Relaxed structures: AlAs0.3125P0.6875/AlP on AlP(001)

Each layer is strained to the substrate's lattice, and an alloy is one quasirandom cell.

A superlattice of the two layers (Al48As9P39), relaxed in r2SCAN:
96
Lattice="7.7259 0 0 0 7.7259 0 0 0 33.1387" pbc="T T T"
Al 3.899 0.001 0.643
Al 7.689 0.01 0.658
Al 3.865 3.862 0.688
Al 7.724 3.852 0.703
P 5.786 0.01 2.047
As 1.939 0.01 2.064
P 1.94 3.851 2.066
P 5.786 3.852 2.066
Al 5.753 1.923 3.442
Al 5.791 5.803 3.402
Al 1.974 1.971 3.493
Al 1.934 5.753 3.453
P 3.88 1.927 4.885
As 7.711 1.926 4.88
As 3.879 5.799 4.884
As 7.709 5.8 4.88
Al 3.865 0.04 6.314
Al 7.725 0.002 6.35
Al 3.911 3.823 6.283
Al 7.677 3.861 6.319
P 1.94 0.006 7.703
P 5.786 0.006 7.703
As 1.94 3.858 7.702
P 5.785 3.857 7.706
Al 1.932 1.891 9.117
Al 5.794 1.934 9.072
Al 1.937 5.835 9.109
Al 5.789 5.791 9.064
P 3.878 1.932 10.453
P 7.71 1.932 10.453
P 3.878 5.794 10.453
P 7.71 5.794 10.454
Al 3.912 0 11.803
Al 7.676 0.006 11.811
Al 3.866 3.863 11.822
Al 7.723 3.856 11.83
As 1.936 0.009 13.203
P 5.788 0.009 13.22
P 1.937 3.853 13.194
P 5.788 3.854 13.198
Al 5.753 1.939 14.594
Al 1.974 1.975 14.626
Al 1.933 5.75 14.587
Al 5.792 5.788 14.555
P 3.872 1.942 16.024
As 7.718 1.941 16.021
As 3.872 5.785 16.026
As 7.717 5.785 16.026
Al 3.863 0.041 17.431
Al 3.872 3.823 17.449
Al 0 0.003 17.469
Al 7.717 3.86 17.487
P 1.941 0.008 18.815
P 5.785 0.008 18.817
P 1.941 3.855 18.821
P 5.784 3.855 18.837
Al 1.933 1.931 20.191
Al 5.793 1.927 20.196
Al 1.941 5.796 20.176
Al 5.785 5.799 20.181
P 0.001 5.796 21.534
P 0.001 1.93 21.552
P 3.861 1.93 21.556
P 3.862 5.796 21.552
Al 0 3.867 22.907
Al 3.863 3.864 22.913
Al 0.001 7.722 22.909
Al 3.862 7.725 22.915
P 1.93 3.864 24.273
P 5.796 3.864 24.273
P 1.93 7.725 24.274
P 5.796 7.725 24.274
Al 1.931 1.931 25.634
Al 5.795 1.931 25.636
Al 1.931 5.795 25.636
Al 5.795 5.795 25.637
P 0.001 1.93 26.998
P 3.862 1.93 26.999
P 0.001 5.796 26.998
P 3.862 5.796 26.998
Al 0 0 28.364
Al 0.003 3.863 28.356
Al 3.859 3.864 28.358
Al 3.863 7.725 28.366
P 1.93 3.865 29.726
P 5.796 3.865 29.709
P 1.93 7.724 29.731
P 5.796 7.724 29.729
Al 1.931 1.934 31.089
Al 5.795 1.942 31.076
Al 1.927 5.792 31.096
Al 5.799 5.784 31.084
P 3.869 1.943 32.442
P 7.719 1.943 32.445
P 3.869 5.782 32.445
P 7.72 5.783 32.465
